Relaxed structures from a DFT study of one Zr atom on free-standing monolayer h-BN with a single N vacancy

They can include metastable forms and reference structures, such as a clean host or a free molecule. Learned potentials proposed many of the starting structures, and made any amorphous part.

A slab (B36N35Zr, net moment 1 μB), relaxed in r2SCAN+rVV10:
72
Lattice="14.9964 0 0 -7.4982 12.9873 0 0 0 14" pbc="T T F"
N 7.497 0 5.802
B 6.247 0.722 5.82
B 8.748 0.722 5.828
N 6.248 2.165 5.821
N 8.747 2.165 5.826
B 7.497 2.886 5.811
N 4.998 4.33 5.819
N 7.497 4.33 5.805
N 9.997 4.329 5.817
B -1.25 5.049 5.85
B 3.748 5.051 5.818
B 6.247 5.051 5.808
B 8.747 5.051 5.805
B 11.247 5.05 5.812
N -3.75 6.494 5.785
N -1.25 6.492 5.789
N 1.248 6.493 5.795
N 3.748 6.494 5.799
N 6.248 6.494 5.82
N 8.747 6.494 5.813
B -2.501 7.215 5.78
B -0.001 7.215 5.782
B 2.499 7.216 5.794
B 4.998 7.216 5.823
B 9.996 7.216 5.808
N -2.502 8.66 5.786
N -0.001 8.659 5.772
N 2.5 8.66 5.804
B -3.752 9.382 5.844
B -1.251 9.381 5.781
B 1.25 9.381 5.792
N -1.252 10.824 5.794
N 1.25 10.824 5.805
B -2.502 11.545 5.85
B -0.001 11.545 5.795
N 4.998 0 5.859
N 9.997 0.001 5.875
N 3.75 2.166 5.937
B 4.997 2.886 5.851
B 9.998 2.886 5.858
N -2.501 4.33 5.858
N -0.001 4.325 5.913
N 2.498 4.329 5.859
B 1.248 5.049 5.852
B 7.498 7.216 5.85
N -5 8.659 5.851
N 4.998 8.659 5.87
N 7.498 8.656 5.94
B 3.75 9.382 5.866
N -3.754 10.825 5.908
N 3.752 10.825 5.933
B 2.501 11.545 5.869
B 3.75 0.721 5.968
B 11.244 0.722 5.986
N 11.244 2.167 5.95
B 2.499 2.888 5.968
B 12.495 2.889 5.976
B 6.246 9.378 5.978
B 8.749 9.378 5.967
B -0.001 2.89 6.095
B -4.997 11.543 6.089
B 4.995 11.543 6.111
N 2.512 0.002 6.16
N 12.482 0.003 6.18
N 1.257 2.175 6.162
N 13.737 2.177 6.17
N 6.243 10.81 6.174
N 8.753 10.809 6.162
B 1.315 0.759 6.517
B 13.679 0.763 6.537
B 7.5 11.467 6.526
Zr 0.012 0 8.228

A slab (B36N35Zr, net moment 1 μB), relaxed in r2SCAN+rVV10:
72
Lattice="14.9964 0 0 -7.4982 12.9873 0 0 0 14" pbc="T T F"
N 11.24 6.49 5.832
N 9.983 4.323 5.924
N 12.482 4.342 5.859
B -1.256 5.053 5.903
B 11.233 5.051 5.861
N -1.251 6.496 5.887
N 8.735 6.485 5.926
B -2.503 7.213 5.854
B 9.99 7.203 5.862
N 10.001 8.64 5.861
N -2.498 8.656 5.886
B -3.75 9.373 5.902
B 9.983 2.882 6.021
B 12.478 2.908 5.967
N -0.005 4.338 6.009
B 8.731 5.042 5.96
N 1.247 6.495 6.047
B -0.002 7.216 5.975
B 7.487 7.205 6.026
N 0.001 8.659 6.007
B -1.251 9.378 5.973
B 8.757 9.353 5.97
N -3.745 10.815 6.006
N -1.25 10.82 6.043
B 8.737 0.719 6.137
N -1.272 2.223 6.061
N 8.732 2.16 6.087
N 11.236 2.167 6.072
B -0.016 2.902 6.136
B 7.477 2.877 6.096
N 7.481 4.32 6.052
B 6.23 5.038 6.099
B 1.242 5.051 6.074
N 3.739 6.484 6.142
N 6.236 6.483 6.093
B 2.495 7.215 6.113
B 4.991 7.208 6.143
N 7.494 8.649 6.077
N 2.5 8.66 6.146
B 1.249 9.38 6.101
N -6.209 10.775 6.063
N 1.251 10.823 6.143
B -4.993 11.523 6.135
B -2.504 11.538 6.07
B -0.003 11.541 6.108
N -0.014 12.984 6.135
N 9.996 0.002 6.196
B 6.223 0.712 6.152
B 11.244 0.73 6.223
N 6.225 2.155 6.16
B 4.969 2.869 6.198
N 2.476 4.308 6.169
N 4.979 4.314 6.164
B 3.728 5.034 6.158
N 4.999 8.657 6.202
B 3.75 9.383 6.217
B 6.254 9.373 6.228
B 2.502 11.544 6.213
N -2.53 12.978 6.164
B 3.7 0.701 6.257
N 1.196 2.129 6.341
N 3.716 2.146 6.274
B 2.457 2.855 6.259
N 3.755 10.827 6.278
B 5.013 11.553 6.345
N -5.057 12.959 6.34
N 12.512 0.016 6.397
N 6.27 10.829 6.4
B 1.151 0.664 6.573
B 13.707 0.9 6.589
B 7.633 11.423 6.59
Zr 6.855 12.617 8.168

A slab (B36N35Zr, net moment 1 μB), relaxed in r2SCAN+rVV10:
72
Lattice="14.9964 0 0 -7.4982 12.9873 0 0 0 14" pbc="T T F"
Zr -0.001 0.01 5.77
B 1.316 0.769 7.472
B 13.678 0.768 7.472
B 7.497 11.472 7.468
N 2.513 0.01 7.831
N 12.482 0.01 7.831
N -1.26 2.184 7.83
N 1.258 2.184 7.831
N -6.244 10.816 7.83
N 6.242 10.816 7.83
B -0.001 2.898 7.9
B -4.997 11.55 7.899
B 4.995 11.55 7.899
B 3.75 0.729 8.029
B 11.244 0.728 8.029
B 2.499 2.896 8.03
B 12.495 2.896 8.029
B 6.246 9.385 8.029
B 8.749 9.385 8.029
N 4.998 0.008 8.142
N 9.997 0.008 8.141
N 3.75 2.174 8.064
N 11.244 2.174 8.064
N -2.5 4.337 8.143
N -0.001 4.333 8.083
N 2.499 4.337 8.144
B -1.25 5.056 8.148
B 1.248 5.056 8.148
N -5 8.666 8.142
N 4.998 8.666 8.143
N 7.497 8.663 8.062
B -3.752 9.389 8.147
B 3.75 9.389 8.147
N -3.754 10.832 8.081
N 3.752 10.832 8.081
B -2.503 11.552 8.146
B 2.501 11.552 8.146
N 7.497 0.007 8.212
B 6.247 0.729 8.191
B 8.748 0.729 8.191
N 6.247 2.172 8.196
N 8.747 2.172 8.196
B 4.997 2.893 8.16
B 7.497 2.893 8.211
B 9.998 2.893 8.16
N 4.998 4.337 8.197
N 7.497 4.337 8.216
N 9.997 4.336 8.197
B 3.748 5.058 8.193
B 6.247 5.058 8.211
B 8.747 5.058 8.211
B 11.247 5.058 8.192
N -3.75 6.501 8.214
N -1.25 6.5 8.208
N 1.248 6.5 8.208
N 3.748 6.501 8.215
N 6.248 6.501 8.196
N 8.747 6.501 8.196
B -2.501 7.223 8.215
B -0.001 7.222 8.218
B 2.499 7.223 8.216
B 4.998 7.223 8.192
B 7.497 7.224 8.16
B 9.996 7.223 8.192
N -2.502 8.667 8.207
N -0.001 8.666 8.23
N 2.5 8.667 8.207
B -1.251 9.388 8.217
B 1.249 9.388 8.217
N -1.252 10.831 8.206
N 1.25 10.831 8.206
B -0.001 11.552 8.213

A slab (B36N35Zr, net moment 1 μB), relaxed in r2SCAN+rVV10:
72
Lattice="14.9964 0 0 -7.4982 12.9873 0 0 0 14" pbc="T T F"
Zr 6.854 12.616 5.831
B 1.15 0.665 7.426
B 13.708 0.9 7.409
B 7.632 11.421 7.409
N 12.513 0.016 7.6
N 6.27 10.828 7.603
B 3.7 0.701 7.738
N 1.196 2.129 7.659
N 3.715 2.146 7.723
B 2.456 2.855 7.742
N 3.755 10.827 7.724
B 5.014 11.553 7.656
N -5.057 12.959 7.655
N 9.996 0.002 7.798
B 6.223 0.712 7.841
B 11.244 0.73 7.771
N 6.225 2.155 7.835
B 4.969 2.869 7.8
N 2.476 4.308 7.836
N 4.978 4.314 7.839
B 3.728 5.034 7.848
N 4.999 8.657 7.805
B 3.75 9.383 7.789
B 6.254 9.373 7.777
B 2.502 11.544 7.785
N -2.53 12.978 7.83
B 8.737 0.719 7.857
N -1.272 2.223 7.937
N 8.732 2.16 7.906
N 11.236 2.167 7.922
B -0.016 2.902 7.865
B 7.477 2.877 7.9
N 7.481 4.319 7.948
B 6.23 5.038 7.904
B 1.242 5.051 7.93
N 3.739 6.484 7.866
N 6.236 6.483 7.913
B 2.495 7.215 7.894
B 4.99 7.208 7.864
N 7.494 8.648 7.928
N 2.5 8.66 7.86
B 1.249 9.38 7.902
N -6.209 10.774 7.935
N 1.251 10.823 7.856
B -4.994 11.523 7.861
B -2.504 11.538 7.925
B -0.003 11.542 7.888
N -0.014 12.984 7.858
B 9.983 2.882 7.973
B 12.478 2.908 8.03
N -0.005 4.338 7.994
B 8.731 5.042 8.04
N 1.247 6.495 7.958
B -0.002 7.216 8.029
B 7.487 7.205 7.979
N 0.001 8.659 7.995
B -1.251 9.379 8.027
B 8.757 9.353 8.031
N -3.745 10.815 7.99
N -1.251 10.821 7.954
N 9.983 4.323 8.074
N 12.482 4.342 8.14
B -1.256 5.054 8.098
B 11.233 5.051 8.138
N -1.251 6.496 8.116
N 8.735 6.484 8.077
B -2.503 7.214 8.147
B 9.99 7.203 8.14
N 10.001 8.64 8.141
N -2.498 8.656 8.115
B -3.75 9.374 8.097
N 11.24 6.49 8.169

A slab (B36N35Zr, net moment 1 μB), relaxed in r2SCAN+rVV10:
72
Lattice="14.9964 0 0 -7.4982 12.9873 0 0 0 14" pbc="T T F"
B 5.062 12.855 5.693
Zr 14.437 0.737 6.38
N 4.858 12.849 7.155
B 11.218 0.707 7.608
B 1.363 0.763 7.623
B 7.461 11.586 7.587
N 11.272 2.15 7.714
N -1.196 2.232 7.653
B 4.968 11.488 7.723
B 12.537 2.887 7.768
N -6.267 10.864 7.762
B -4.992 11.564 7.843
N 2.555 0.025 7.855
N 10.002 0.002 7.926
N 1.299 2.196 7.895
B 0.026 2.932 7.91
B 10.03 2.884 7.9
B 8.748 9.416 7.93
N 6.239 10.831 7.853
B 3.791 0.743 8.045
B 8.763 0.732 8.031
N 8.774 2.174 8.001
N -2.482 4.334 7.965
N 10.022 4.332 7.975
B 11.268 5.06 7.994
N -3.736 6.508 8.047
B 10.011 7.236 8.033
N -4.995 8.685 7.99
N 7.51 8.681 8.039
B -3.743 9.397 8.021
N -3.747 10.843 7.986
B 2.499 11.547 8.044
N 5.027 0.016 8.111
N 7.518 0.012 8.131
B 6.275 0.737 8.139
N 3.784 2.186 8.119
B 2.54 2.915 8.098
B 7.529 2.9 8.096
N 7.525 4.343 8.114
N 0.028 4.356 8.127
B -1.236 5.061 8.09
B 8.775 5.061 8.054
N 8.767 6.508 8.063
B -2.489 7.229 8.105
B 7.519 7.235 8.106
N -2.493 8.674 8.105
B 6.258 9.396 8.057
N -1.244 10.836 8.148
N 3.747 10.818 8.061
B -2.491 11.56 8.081
N 6.279 2.18 8.152
B 5.033 2.906 8.176
N 2.527 4.35 8.226
N 5.028 4.348 8.227
B 1.273 5.071 8.228
B 6.278 5.068 8.188
N -1.239 6.505 8.164
N 6.272 6.512 8.196
B 0.01 7.226 8.238
B 5.021 7.232 8.245
N 0.007 8.67 8.237
N 5.014 8.673 8.203
B -1.243 9.392 8.164
B 1.258 9.39 8.242
B 3.759 9.384 8.209
N 1.256 10.832 8.171
B 0.008 11.556 8.154
B 3.777 5.07 8.264
N 1.265 6.51 8.289
N 3.771 6.511 8.303
B 2.516 7.229 8.307
N 2.51 8.67 8.291

A slab (B36N35Zr, net moment 1 μB), relaxed in r2SCAN+rVV10:
72
Lattice="14.9964 0 0 -7.4982 12.9873 0 0 0 14" pbc="T T F"
B 7.419 12.943 5.995
B 7.574 11.447 6.547
B 13.7 0.837 6.551
N 12.483 0.028 6.736
N 6.265 10.798 6.733
B 5.023 11.559 6.755
N 3.773 10.837 6.907
N 10.009 0.012 7.034
B 11.251 0.736 6.955
N 5.014 8.663 7.032
B 3.771 9.396 6.997
B 6.262 9.377 6.952
B 2.524 11.556 6.998
B 8.764 0.732 7.132
N -1.244 2.207 7.071
N 11.255 2.182 7.085
B 2.522 7.236 7.147
B 5.016 7.225 7.131
N 0.025 8.673 7.148
N 2.523 8.676 7.077
N 7.516 8.657 7.081
B 1.274 9.394 7.095
B 8.771 9.364 7.147
N -6.21 10.808 7.066
N 1.276 10.835 7.077
B 0.029 11.554 7.146
N 7.52 0.009 7.174
B 6.273 0.729 7.244
N 8.758 2.175 7.18
B 7.508 2.893 7.235
B 10.006 2.897 7.17
B 12.494 2.915 7.152
B 0 2.959 7.231
N 7.508 4.336 7.246
N 10.007 4.339 7.239
N -2.493 4.351 7.243
N 0.003 4.388 7.219
B -1.247 5.085 7.217
B 1.267 5.083 7.237
B 3.767 5.07 7.246
B 6.259 5.056 7.235
B 8.757 5.057 7.243
B 11.254 5.064 7.247
N -1.235 6.518 7.21
N 1.271 6.521 7.19
N 3.767 6.509 7.175
N 6.262 6.499 7.179
N 8.76 6.498 7.237
B -2.484 7.225 7.224
B 0.019 7.235 7.178
B 7.512 7.218 7.168
B 10.012 7.215 7.245
N -4.977 8.654 7.239
N -2.471 8.659 7.208
B -3.718 9.366 7.213
B -1.224 9.388 7.177
N -3.698 10.797 7.213
N -1.217 10.828 7.187
B -4.936 11.509 7.226
B -2.463 11.544 7.233
N 5.033 0.002 7.283
N 6.259 2.172 7.274
B 5.004 2.889 7.318
N 5.009 4.336 7.275
N 2.517 4.359 7.286
N -3.735 6.503 7.254
B 3.78 0.712 7.394
N 3.752 2.167 7.404
B 2.506 2.918 7.396
N 1.228 2.279 7.478
N -4.911 12.912 7.474
Zr 0.716 0.413 8.005

A slab (B36N35Zr, net moment 1 μB), relaxed in r2SCAN+rVV10:
72
Lattice="14.9964 0 0 -7.4982 12.9873 0 0 0 14" pbc="T T F"
B 3.777 5.069 5.732
N 1.265 6.51 5.708
N 3.771 6.51 5.7
B 2.516 7.228 5.696
N 2.51 8.669 5.716
B 6.275 0.736 5.848
N 6.279 2.18 5.837
B 5.033 2.905 5.812
N 2.527 4.349 5.765
N 5.028 4.347 5.767
B 1.273 5.07 5.764
B 6.278 5.068 5.809
N -1.239 6.504 5.828
N 6.272 6.512 5.806
B 0.01 7.225 5.758
B 5.021 7.231 5.76
N 0.007 8.669 5.761
N 5.014 8.672 5.806
B -1.243 9.391 5.829
B 1.258 9.389 5.761
B 3.758 9.383 5.8
N -1.243 10.835 5.843
N 1.256 10.831 5.831
B 0.008 11.555 5.841
N 5.027 0.015 5.872
N 7.518 0.011 5.861
B 3.791 0.743 5.938
N 3.784 2.185 5.866
B 2.54 2.913 5.889
B 7.529 2.9 5.896
N 7.525 4.343 5.88
N 0.028 4.355 5.861
B -1.236 5.06 5.9
B 8.775 5.06 5.94
N -3.736 6.507 5.944
N 8.767 6.508 5.932
B -2.489 7.228 5.886
B 7.519 7.234 5.893
N -2.493 8.674 5.885
B 6.258 9.396 5.947
N 3.746 10.817 5.947
B -2.49 11.559 5.904
B 8.763 0.732 5.964
N 8.774 2.173 5.991
N -2.482 4.333 6.024
N 10.022 4.331 6.017
B 11.268 5.059 5.997
B 10.01 7.236 5.959
N -4.995 8.684 6
N 7.51 8.68 5.959
B -3.743 9.397 5.966
N -3.746 10.842 5.997
B 2.499 11.546 5.959
N 2.556 0.024 6.128
N 10.002 0.001 6.072
N 1.298 2.194 6.093
B 0.026 2.931 6.078
B 10.03 2.884 6.092
B 8.748 9.416 6.06
N 6.239 10.831 6.148
B -4.991 11.563 6.139
B 12.536 2.887 6.221
N -6.266 10.865 6.221
N 11.272 2.15 6.277
N -1.196 2.231 6.335
B 4.968 11.488 6.28
B 11.219 0.707 6.387
B 1.365 0.761 6.369
B 7.463 11.588 6.394
N 4.86 12.851 6.84
Zr 14.438 0.739 7.609
B 5.057 12.875 8.304

A slab (B36N35Zr, net moment 1 μB), relaxed in r2SCAN+rVV10:
72
Lattice="14.9964 0 0 -7.4982 12.9873 0 0 0 14" pbc="T T F"
B 14.21 0.058 5.945
B 7.386 11.527 6.161
N 5.122 12.909 6.317
N 8.69 10.866 6.354
B 4.975 11.463 6.401
N 10.07 0.004 6.486
B 11.365 0.713 6.503
N 7.496 8.635 6.521
N 9.977 8.685 6.535
B 6.231 9.308 6.549
B -3.773 9.415 6.54
B 8.722 9.41 6.462
N 6.206 10.729 6.472
N 1.247 10.835 6.521
N 3.727 10.786 6.483
N -3.79 10.862 6.543
B 2.504 11.544 6.48
B -0.005 11.559 6.546
N 4.986 0.022 6.646
N 7.522 0.012 6.569
B 6.256 0.728 6.634
B 8.796 0.721 6.561
N 8.795 2.16 6.624
N 8.76 6.485 6.622
B 7.507 7.196 6.597
B 9.993 7.236 6.606
N 4.979 8.616 6.612
N -2.518 8.69 6.592
N -0.012 8.681 6.623
N 2.484 8.651 6.612
B 3.735 9.347 6.567
B -1.265 9.406 6.587
B 1.241 9.39 6.58
N -1.266 10.849 6.561
B -5.059 11.592 6.559
B -2.526 11.57 6.584
N 6.268 2.167 6.69
B 7.529 2.877 6.664
B 10.057 2.871 6.697
N 7.521 4.319 6.682
N 10.028 4.32 6.723
B 6.263 5.036 6.702
B 8.772 5.039 6.672
N -3.751 6.517 6.678
N 3.744 6.484 6.718
N 6.256 6.477 6.661
B -2.507 7.247 6.68
B -0.005 7.241 6.726
B 2.494 7.213 6.698
B 4.995 7.183 6.662
N 2.449 0.033 6.824
B 3.722 0.737 6.775
N 11.333 2.147 6.76
B 5.008 2.884 6.776
N 5.01 4.326 6.769
B 3.755 5.048 6.796
B 11.26 5.072 6.764
N -1.256 6.53 6.782
N 1.244 6.514 6.771
N 3.751 2.178 6.872
N -2.491 4.367 6.926
N 2.506 4.351 6.914
B -1.246 5.095 6.936
B 1.257 5.08 6.912
B 2.507 2.913 7.003
B 12.533 2.927 7.09
N 0.009 4.387 7.054
B 1.236 0.755 7.247
N 1.267 2.223 7.241
B 0.011 2.967 7.31
N -1.256 2.317 7.573
Zr 14.083 0.362 8.055

A slab (B36N35Zr, net moment 1 μB), relaxed in r2SCAN+rVV10:
72
Lattice="14.9964 0 0 -7.4982 12.9873 0 0 0 14" pbc="T T F"
N 2.488 8.662 5.84
N 2.515 4.354 5.93
B 3.769 5.072 5.926
N 1.246 6.51 5.917
N 3.762 6.513 5.894
B 2.499 7.224 5.867
B 1.235 9.385 5.912
B 3.741 9.373 5.9
N 3.769 2.183 5.981
B 2.526 2.918 6.008
B 5.024 2.904 6.007
N 5.021 4.348 5.994
B 1.255 5.072 5.972
B -0.012 7.223 6.02
B 5.015 7.234 5.99
N -0.018 8.667 5.99
N 5.009 8.677 5.99
N 1.229 10.829 5.963
N 3.715 10.805 5.984
B -0.017 11.554 6.036
N 5.008 0.013 6.074
N 7.501 0.01 6.082
B 3.771 0.738 6.059
B 6.26 0.735 6.071
N 6.272 2.18 6.08
N 0.012 4.366 6.137
B 6.271 5.067 6.111
N 6.264 6.513 6.12
B -1.266 9.389 6.111
N -1.271 10.834 6.088
B 2.476 11.545 6.064
N 2.526 0.016 6.208
B 8.751 0.726 6.214
N 1.277 2.201 6.192
B 7.526 2.895 6.213
N 7.517 4.34 6.239
N -1.257 6.505 6.183
B 6.249 9.405 6.218
B -2.519 11.558 6.16
N 8.773 2.166 6.332
B -1.249 5.061 6.278
B -2.505 7.228 6.288
B 7.507 7.236 6.286
N -2.513 8.674 6.259
N -3.775 10.845 6.332
N 2.488 12.981 6.269
B 1.341 0.764 6.406
B 0.018 2.951 6.389
B 8.768 5.053 6.366
N -3.748 6.503 6.403
N 8.753 6.504 6.381
B 9.996 7.237 6.422
N 7.493 8.684 6.366
B -3.763 9.399 6.37
N 6.218 10.842 6.396
B 4.909 11.456 6.413
B -5.028 11.568 6.449
B 10.037 2.866 6.513
N -2.479 4.321 6.496
N 10.017 4.32 6.48
B 11.265 5.049 6.465
N -5.016 8.691 6.466
B 8.723 9.432 6.53
B 11.2 0.663 6.7
N 11.285 2.123 6.733
B 12.568 2.867 6.748
N 8.698 10.891 6.717
N -1.121 2.271 6.922
B 7.383 11.614 6.885
N 4.78 12.746 7.043
B 5.791 12.804 8.001
Zr -0.008 0.952 8.16
